Relaxed structures from a DFT study of an adlayer of EtCp on Ir(111)

They can include metastable forms and reference structures, such as a clean host or a free molecule. Learned potentials proposed many of the starting structures, and made any amorphous part.

A slab (C28H36Ir96), relaxed in rev-vdW-DF2 with the first 64 atoms held:
160
Lattice="10.9144 0 0 -5.4572 9.4522 0 0 0 30" pbc="T T F"
Ir 1.364 0.788 6
Ir 4.093 0.788 6
Ir 6.822 0.788 6
Ir 9.55 0.788 6
Ir 0 3.151 6
Ir 2.729 3.151 6
Ir 5.457 3.151 6
Ir 8.186 3.151 6
Ir -1.364 5.514 6
Ir 1.364 5.514 6
Ir 4.093 5.514 6
Ir 6.822 5.514 6
Ir -2.729 7.877 6
Ir 0 7.877 6
Ir 2.729 7.877 6
Ir 5.457 7.877 6
Ir 0 0 8.228
Ir 2.729 0 8.228
Ir 5.457 0 8.228
Ir 8.186 0 8.228
Ir -1.364 2.363 8.228
Ir 1.364 2.363 8.228
Ir 4.093 2.363 8.228
Ir 6.822 2.363 8.228
Ir -2.729 4.726 8.228
Ir 0 4.726 8.228
Ir 2.729 4.726 8.228
Ir 5.457 4.726 8.228
Ir -4.093 7.089 8.228
Ir -1.364 7.089 8.228
Ir 1.364 7.089 8.228
Ir 4.093 7.089 8.228
Ir 0 1.575 10.456
Ir 2.729 1.575 10.456
Ir 5.457 1.575 10.456
Ir 8.186 1.575 10.456
Ir -1.364 3.938 10.456
Ir 1.364 3.938 10.456
Ir 4.093 3.938 10.456
Ir 6.822 3.938 10.456
Ir -2.729 6.301 10.456
Ir 0 6.301 10.456
Ir 2.729 6.301 10.456
Ir 5.457 6.301 10.456
Ir -4.093 8.665 10.456
Ir -1.364 8.665 10.456
Ir 1.364 8.665 10.456
Ir 4.093 8.665 10.456
Ir 1.364 0.788 12.684
Ir 4.093 0.788 12.684
Ir 6.822 0.788 12.684
Ir 9.55 0.788 12.684
Ir 0 3.151 12.684
Ir 2.729 3.151 12.684
Ir 5.457 3.151 12.684
Ir 8.186 3.151 12.684
Ir -1.364 5.514 12.684
Ir 1.364 5.514 12.684
Ir 4.093 5.514 12.684
Ir 6.822 5.514 12.684
Ir -2.729 7.877 12.684
Ir 0 7.877 12.684
Ir 2.729 7.877 12.684
Ir 5.457 7.877 12.684
Ir -0.001 0.008 14.909
Ir 2.717 0.002 14.884
Ir 4.097 2.348 14.893
Ir -1.35 2.371 14.928
Ir 1.349 2.372 14.94
Ir 6.819 2.351 14.919
Ir 0.022 4.709 14.905
Ir 2.732 4.721 14.904
Ir 5.465 4.723 14.886
Ir 8.181 4.727 14.897
Ir -4.063 7.093 14.937
Ir -1.357 7.083 14.902
Ir 1.398 7.077 14.917
Ir 4.099 7.097 14.905
Ir 2.726 9.445 14.898
Ir 0.014 9.451 14.912
Ir 2.734 1.561 17.009
Ir 8.157 1.551 17.042
Ir 4.137 3.906 17.034
Ir 0.036 6.279 17.011
Ir 5.49 6.29 17.015
Ir -1.324 3.919 17.108
Ir 6.799 3.927 17.115
Ir -1.359 8.678 17.056
Ir 4.07 8.665 17.094
Ir 5.465 1.559 17.237
Ir -2.697 6.308 17.231
Ir 2.755 6.307 17.231
Ir 1.359 8.64 17.195
Ir -4.086 8.658 17.219
Ir -0.04 1.589 17.306
Ir 1.413 3.938 17.395
H -1.352 4.158 18.93
C -2.353 4.786 18.852
C -0.833 9.004 19.023
C 3.944 4.149 19.092
C 3.827 5.614 19.159
C 5.919 8.318 19.177
C 0.519 8.38 19.211
C 4.522 8.841 19.153
C 10.121 0.86 19.345
C 4.9 1.005 19.331
C 0.594 1.196 19.311
C 2.57 3.638 19.257
C 7.303 4.133 19.267
C 2.451 5.978 19.325
C -4.065 9.408 19.258
H 0.478 7.296 19.366
H 7.306 3.062 19.468
C 1.642 4.723 19.466
C -2.296 6.089 19.488
H 4.651 6.242 19.488
H 6.159 7.322 19.538
H 4.018 1.605 19.575
H 4.755 3.649 19.617
H -1.372 6.643 19.614
H 2.448 2.661 19.712
H -1.575 8.561 19.715
H -3.085 9.349 19.722
H 3.775 8.333 19.772
H 0.926 2.061 19.873
H 2.177 6.879 19.867
H 8.178 1.383 20.072
H -1.552 2.688 20.167
C 9.227 1.607 20.286
C 6.777 4.996 20.323
C 1.102 9.164 20.303
C 5.908 0.908 20.422
H -0.002 3.765 20.486
H -0.078 5.523 20.492
C -3.337 6.096 20.507
C 0.611 4.673 20.568
H 5.924 4.764 20.961
H 1.901 8.825 20.968
H 6.517 2.779 21.344
H -3.511 8.071 21.373
C 6.038 1.823 21.604
H 4.019 2.681 21.624
C 9.573 1.228 21.737
C -3.379 7.024 21.688
H 9.409 0.155 21.928
H -0.283 1.443 21.957
C 1.281 4.699 21.951
H -1.22 7.253 21.978
H 1.931 3.822 22.097
H 1.902 5.6 22.077
H 6.707 1.339 22.334
C 4.692 2.114 22.284
H 6.653 6.77 22.3
H 8.957 1.799 22.446
C -2.107 6.928 22.544
H 4.181 1.178 22.561
H 0.522 4.698 22.748
H -1.935 5.894 22.882
H 4.839 2.708 23.198
H -2.187 7.572 23.433

A slab (C28H36Ir96), relaxed in rev-vdW-DF2 with the first 64 atoms held:
160
Lattice="10.9144 0 0 -5.4572 9.4522 0 0 0 30" pbc="T T F"
Ir 1.364 0.788 6
Ir 4.093 0.788 6
Ir 6.822 0.788 6
Ir 9.55 0.788 6
Ir 0 3.151 6
Ir 2.729 3.151 6
Ir 5.457 3.151 6
Ir 8.186 3.151 6
Ir -1.364 5.514 6
Ir 1.364 5.514 6
Ir 4.093 5.514 6
Ir 6.822 5.514 6
Ir -2.729 7.877 6
Ir 0 7.877 6
Ir 2.729 7.877 6
Ir 5.457 7.877 6
Ir 0 0 8.228
Ir 2.729 0 8.228
Ir 5.457 0 8.228
Ir 8.186 0 8.228
Ir -1.364 2.363 8.228
Ir 1.364 2.363 8.228
Ir 4.093 2.363 8.228
Ir 6.822 2.363 8.228
Ir -2.729 4.726 8.228
Ir 0 4.726 8.228
Ir 2.729 4.726 8.228
Ir 5.457 4.726 8.228
Ir -4.093 7.089 8.228
Ir -1.364 7.089 8.228
Ir 1.364 7.089 8.228
Ir 4.093 7.089 8.228
Ir 0 1.575 10.456
Ir 2.729 1.575 10.456
Ir 5.457 1.575 10.456
Ir 8.186 1.575 10.456
Ir -1.364 3.938 10.456
Ir 1.364 3.938 10.456
Ir 4.093 3.938 10.456
Ir 6.822 3.938 10.456
Ir -2.729 6.301 10.456
Ir 0 6.301 10.456
Ir 2.729 6.301 10.456
Ir 5.457 6.301 10.456
Ir -4.093 8.665 10.456
Ir -1.364 8.665 10.456
Ir 1.364 8.665 10.456
Ir 4.093 8.665 10.456
Ir 1.364 0.788 12.684
Ir 4.093 0.788 12.684
Ir 6.822 0.788 12.684
Ir 9.55 0.788 12.684
Ir 0 3.151 12.684
Ir 2.729 3.151 12.684
Ir 5.457 3.151 12.684
Ir 8.186 3.151 12.684
Ir -1.364 5.514 12.684
Ir 1.364 5.514 12.684
Ir 4.093 5.514 12.684
Ir 6.822 5.514 12.684
Ir -2.729 7.877 12.684
Ir 0 7.877 12.684
Ir 2.729 7.877 12.684
Ir 5.457 7.877 12.684
Ir 0.003 0.01 14.901
Ir 4.099 2.342 14.892
Ir 6.801 2.34 14.943
Ir -1.352 2.376 14.916
Ir 0.027 4.722 14.903
Ir 2.736 4.721 14.893
Ir 5.472 4.72 14.883
Ir 8.182 4.726 14.894
Ir -4.061 7.092 14.932
Ir -1.36 7.085 14.91
Ir 1.399 7.076 14.902
Ir 4.099 7.099 14.905
Ir 0.003 9.447 14.892
Ir 2.717 9.442 14.905
Ir -2.732 9.451 14.898
Ir 1.35 2.372 14.957
Ir 2.752 1.565 17.026
Ir 8.206 1.573 17.032
Ir 4.147 3.923 17.016
Ir 0.051 6.282 17.009
Ir 5.504 6.291 17.01
Ir -1.303 3.928 17.095
Ir 6.811 3.93 17.122
Ir -1.376 8.679 17.077
Ir 4.098 8.669 17.093
Ir 2.786 6.311 17.238
Ir -4.077 8.657 17.213
Ir 1.381 8.656 17.172
Ir -0.019 1.598 17.312
Ir -2.693 6.299 17.255
Ir 5.456 1.584 17.401
Ir 1.42 3.957 17.366
H -1.301 4.183 18.923
C -2.314 4.788 18.852
C 3.938 4.21 19.057
C 3.799 5.672 19.149
C 0.296 8.186 19.121
C -1.002 8.871 19.14
C 2.573 3.674 19.206
C 7.373 4.078 19.244
C 5.956 8.306 19.168
C 4.558 8.815 19.158
C 1.36 9.141 19.234
C -4.053 9.411 19.238
C 6.171 1.021 19.328
C 0.599 1.192 19.302
C 2.416 6.006 19.328
C 10.13 0.832 19.392
H 7.508 3.023 19.448
C 1.628 4.737 19.447
H 0.375 7.141 19.404
C 4.748 0.848 19.456
C -2.314 6.067 19.52
H 4.617 6.294 19.504
H 6.207 7.314 19.533
H 2.461 2.681 19.61
H 4.762 3.733 19.577
H -1.403 6.617 19.706
H -1.773 8.382 19.732
H 2.291 8.931 19.746
H -3.085 9.362 19.703
H 3.863 8.26 19.797
H 6.625 1.805 19.928
H 0.942 2.052 19.868
H 2.128 6.891 19.894
H 9.389 2.62 20.343
C 6.805 4.877 20.33
H 8.262 1.274 20.397
C 9.319 1.529 20.453
H 0.009 3.728 20.455
C -3.37 6.013 20.529
C 0.621 4.632 20.567
H -0.08 5.478 20.554
H 3.034 1.342 20.747
C 4.129 1.424 20.723
H 4.374 2.487 20.842
H 5.973 4.574 20.969
H -3.361 7.979 21.424
C -3.459 6.922 21.721
C 9.831 1.129 21.85
C 4.683 0.67 21.947
C 1.323 4.594 21.934
H -0.977 9.043 21.886
H 9.775 0.038 21.996
H 5.773 0.801 22.036
H -0.036 1.433 21.998
H 1.987 3.719 22.014
H 1.938 5.494 22.091
H 6.457 6.822 22.182
H -1.369 6.686 22.33
H 9.222 1.608 22.632
H 0.586 4.54 22.75
C -2.378 6.588 22.761
H 4.218 1.049 22.87
H -2.487 5.552 23.115
H -2.44 7.261 23.629

A slab (C28H36Ir96), relaxed in rev-vdW-DF2 with the first 64 atoms held:
160
Lattice="10.9144 0 0 -5.4572 9.4522 0 0 0 30" pbc="T T F"
Ir 1.364 0.788 6
Ir 4.093 0.788 6
Ir 6.822 0.788 6
Ir 9.55 0.788 6
Ir 0 3.151 6
Ir 2.729 3.151 6
Ir 5.457 3.151 6
Ir 8.186 3.151 6
Ir -1.364 5.514 6
Ir 1.364 5.514 6
Ir 4.093 5.514 6
Ir 6.822 5.514 6
Ir -2.729 7.877 6
Ir 0 7.877 6
Ir 2.729 7.877 6
Ir 5.457 7.877 6
Ir 0 0 8.228
Ir 2.729 0 8.228
Ir 5.457 0 8.228
Ir 8.186 0 8.228
Ir -1.364 2.363 8.228
Ir 1.364 2.363 8.228
Ir 4.093 2.363 8.228
Ir 6.822 2.363 8.228
Ir -2.729 4.726 8.228
Ir 0 4.726 8.228
Ir 2.729 4.726 8.228
Ir 5.457 4.726 8.228
Ir -4.093 7.089 8.228
Ir -1.364 7.089 8.228
Ir 1.364 7.089 8.228
Ir 4.093 7.089 8.228
Ir 0 1.575 10.456
Ir 2.729 1.575 10.456
Ir 5.457 1.575 10.456
Ir 8.186 1.575 10.456
Ir -1.364 3.938 10.456
Ir 1.364 3.938 10.456
Ir 4.093 3.938 10.456
Ir 6.822 3.938 10.456
Ir -2.729 6.301 10.456
Ir 0 6.301 10.456
Ir 2.729 6.301 10.456
Ir 5.457 6.301 10.456
Ir -4.093 8.665 10.456
Ir -1.364 8.665 10.456
Ir 1.364 8.665 10.456
Ir 4.093 8.665 10.456
Ir 1.364 0.788 12.684
Ir 4.093 0.788 12.684
Ir 6.822 0.788 12.684
Ir 9.55 0.788 12.684
Ir 0 3.151 12.684
Ir 2.729 3.151 12.684
Ir 5.457 3.151 12.684
Ir 8.186 3.151 12.684
Ir -1.364 5.514 12.684
Ir 1.364 5.514 12.684
Ir 4.093 5.514 12.684
Ir 6.822 5.514 12.684
Ir -2.729 7.877 12.684
Ir 0 7.877 12.684
Ir 2.729 7.877 12.684
Ir 5.457 7.877 12.684
Ir 0.006 0.003 14.899
Ir 5.458 0 14.915
Ir 8.178 0.004 14.884
Ir -1.347 2.354 14.912
Ir 4.091 2.36 14.902
Ir 6.81 2.364 14.927
Ir -2.722 4.721 14.905
Ir 0.011 4.715 14.893
Ir 2.729 4.72 14.899
Ir 5.486 4.717 14.896
Ir -4.064 7.078 14.93
Ir -1.375 7.079 14.918
Ir 1.384 7.073 14.917
Ir 4.104 7.087 14.888
Ir -2.747 9.444 14.899
Ir 1.342 2.374 14.959
Ir 8.153 1.537 17.023
Ir 2.716 1.561 17.027
Ir -1.333 3.903 17.043
Ir 4.116 3.899 17.047
Ir 0.015 6.287 17.018
Ir 5.492 6.278 17.004
Ir 4.059 8.656 17.026
Ir -1.363 8.67 17.09
Ir 5.43 1.559 17.22
Ir 2.732 6.313 17.157
Ir -4.099 8.676 17.232
Ir 1.353 8.654 17.167
Ir 6.843 3.919 17.274
Ir -0.007 1.597 17.431
Ir 1.368 3.954 17.393
Ir -2.703 6.319 17.398
C -1.693 3.966 19.08
C 3.823 4.062 19.1
C 3.877 5.521 19.12
C 5.786 8.221 19.118
C 4.406 8.754 19.07
C -0.778 8.994 19.057
C 10.017 0.763 19.241
C 7.825 3.466 19.185
C -1.791 5.44 19.194
C 0.63 8.484 19.213
C 4.854 1.014 19.326
C 2.393 3.718 19.268
C 2.554 6.053 19.257
C -4.189 9.281 19.317
C 6.947 4.588 19.351
H 4.756 6.074 19.43
H 6.001 7.205 19.392
H 0.676 7.417 19.432
C 0.48 1.07 19.545
H 7.585 2.463 19.538
C 1.633 4.917 19.529
C -3.142 5.821 19.52
H 3.933 1.56 19.572
H -0.916 3.439 19.631
H -0.959 6.032 19.562
H 9.202 1.334 19.689
H 2.152 2.766 19.709
H 4.552 3.476 19.655
H 3.649 8.259 19.679
H 2.396 6.989 19.783
H -1.476 8.493 19.758
H -3.223 9.166 19.803
H 5.999 4.524 19.875
C 1.23 9.375 20.22
C 5.935 1.057 20.344
C 0.835 5.123 20.809
H 0.436 6.149 20.842
C -3.312 6.563 20.846
H -2.745 7.505 20.842
H 2.109 9.148 20.828
C 0.746 1.703 20.906
H -0.026 4.458 20.916
H 0.342 2.716 20.982
H 1.827 1.763 21.11
H 6.553 6.822 21.057
H 5.937 3.066 21.16
C 6.027 2.021 21.489
H 9.939 0.813 21.938
H -1.738 5.488 21.936
C 0.122 0.84 22.019
H 7.019 1.93 21.969
H 7.576 4.722 22.041
C 1.764 4.955 22.026
C -2.816 5.69 22.012
H 2.613 5.654 21.975
H -4.967 9.256 21.975
H 3.929 1.844 22.077
H 2.173 3.936 22.084
C 4.928 1.749 22.531
H 5.016 0.73 22.934
H 0.382 1.251 23.007
H 1.212 5.159 22.956
H -2.998 6.201 22.97
H 4.989 2.464 23.365

A slab (C28H36Ir96), relaxed in rev-vdW-DF2 with the first 64 atoms held:
160
Lattice="10.9144 0 0 -5.4572 9.4522 0 0 0 30" pbc="T T F"
Ir 1.364 0.788 6
Ir 4.093 0.788 6
Ir 6.822 0.788 6
Ir 9.55 0.788 6
Ir 0 3.151 6
Ir 2.729 3.151 6
Ir 5.457 3.151 6
Ir 8.186 3.151 6
Ir -1.364 5.514 6
Ir 1.364 5.514 6
Ir 4.093 5.514 6
Ir 6.822 5.514 6
Ir -2.729 7.877 6
Ir 0 7.877 6
Ir 2.729 7.877 6
Ir 5.457 7.877 6
Ir 0 0 8.228
Ir 2.729 0 8.228
Ir 5.457 0 8.228
Ir 8.186 0 8.228
Ir -1.364 2.363 8.228
Ir 1.364 2.363 8.228
Ir 4.093 2.363 8.228
Ir 6.822 2.363 8.228
Ir -2.729 4.726 8.228
Ir 0 4.726 8.228
Ir 2.729 4.726 8.228
Ir 5.457 4.726 8.228
Ir -4.093 7.089 8.228
Ir -1.364 7.089 8.228
Ir 1.364 7.089 8.228
Ir 4.093 7.089 8.228
Ir 0 1.575 10.456
Ir 2.729 1.575 10.456
Ir 5.457 1.575 10.456
Ir 8.186 1.575 10.456
Ir -1.364 3.938 10.456
Ir 1.364 3.938 10.456
Ir 4.093 3.938 10.456
Ir 6.822 3.938 10.456
Ir -2.729 6.301 10.456
Ir 0 6.301 10.456
Ir 2.729 6.301 10.456
Ir 5.457 6.301 10.456
Ir -4.093 8.665 10.456
Ir -1.364 8.665 10.456
Ir 1.364 8.665 10.456
Ir 4.093 8.665 10.456
Ir 1.364 0.788 12.684
Ir 4.093 0.788 12.684
Ir 6.822 0.788 12.684
Ir 9.55 0.788 12.684
Ir 0 3.151 12.684
Ir 2.729 3.151 12.684
Ir 5.457 3.151 12.684
Ir 8.186 3.151 12.684
Ir -1.364 5.514 12.684
Ir 1.364 5.514 12.684
Ir 4.093 5.514 12.684
Ir 6.822 5.514 12.684
Ir -2.729 7.877 12.684
Ir 0 7.877 12.684
Ir 2.729 7.877 12.684
Ir 5.457 7.877 12.684
Ir 0.002 0.001 14.903
Ir 4.105 2.348 14.908
Ir 6.813 2.332 14.906
Ir -1.36 2.362 14.883
Ir 1.356 2.366 14.928
Ir -2.721 4.746 14.903
Ir 0.028 4.728 14.903
Ir 2.736 4.72 14.897
Ir 5.461 4.73 14.875
Ir -1.371 7.081 14.909
Ir 1.385 7.075 14.923
Ir 4.096 7.101 14.924
Ir -2.737 9.437 14.909
Ir -0.001 9.439 14.896
Ir 2.708 9.425 14.91
Ir -4.077 7.117 14.957
Ir 2.726 1.564 17.023
Ir 8.191 1.601 17.025
Ir -1.357 3.931 17.047
Ir 6.84 3.918 17.022
Ir -0.014 6.262 17.033
Ir 5.497 6.28 17.031
Ir 0.018 1.592 17.125
Ir 4.137 3.907 17.064
Ir 4.097 8.636 17.093
Ir -1.399 8.666 17.056
Ir 2.751 6.28 17.239
Ir 1.371 8.657 17.18
Ir 5.499 1.588 17.325
Ir 1.349 3.937 17.322
Ir -2.736 6.266 17.286
Ir -4.074 8.664 17.443
C 9.716 0.635 19.144
C 3.761 4.089 19.116
C 0.145 8.246 19.148
C -1.108 8.986 19.099
C 0.102 1.265 19.216
C 2.367 3.584 19.221
C 3.652 5.558 19.197
C 4.406 8.643 19.171
C 4.72 0.959 19.25
H 6.268 4.509 19.268
H -2.061 4.938 19.276
C 2.276 5.934 19.311
C 5.858 8.377 19.338
C 1.255 9.15 19.263
C 6.149 1.078 19.395
H 8.801 1.169 19.394
C 1.451 4.683 19.39
H 0.165 7.194 19.419
C 1.083 0.181 19.529
C -2.786 5.761 19.467
H 2.167 2.601 19.637
H 4.489 6.154 19.551
H -1.971 8.581 19.609
H 4.044 1.673 19.712
H 0.184 2.216 19.735
H 4.522 3.614 19.739
H 3.697 8.016 19.71
H 2.148 8.881 19.817
C 6.85 5.173 19.907
H 1.97 6.824 19.86
H 6.191 7.479 19.857
H 7.654 2.563 19.957
H -0.374 3.823 20.194
H -0.285 5.554 20.284
C 6.762 2.06 20.365
C 0.322 4.652 20.386
H 6.043 2.868 20.54
C -2.366 6.534 20.661
C 1.876 0.355 20.815
H 2.561 1.214 20.805
H -1.424 7.061 20.79
H -2.986 8.913 21.025
C 6.566 5.53 21.194
H 7.911 0.691 21.653
C 7.091 1.422 21.722
C -3.266 6.368 21.681
C 0.857 4.577 21.823
H 5.691 5.229 21.776
H 0.269 1.436 21.878
C 0.887 0.532 21.985
H 1.437 3.655 21.988
H 1.519 5.43 22.044
H 6.213 0.904 22.141
H -5.248 9.119 22.054
H 7.4 2.203 22.434
H 0.028 4.596 22.546
H 1.438 0.61 22.934
C -3.135 6.856 23.091
H -2.312 7.588 23.153
H -4.055 7.387 23.394
H -1.947 5.183 23.834
H 7.218 4.974 24.051
C -2.88 5.71 24.083
H -2.799 6.085 25.114
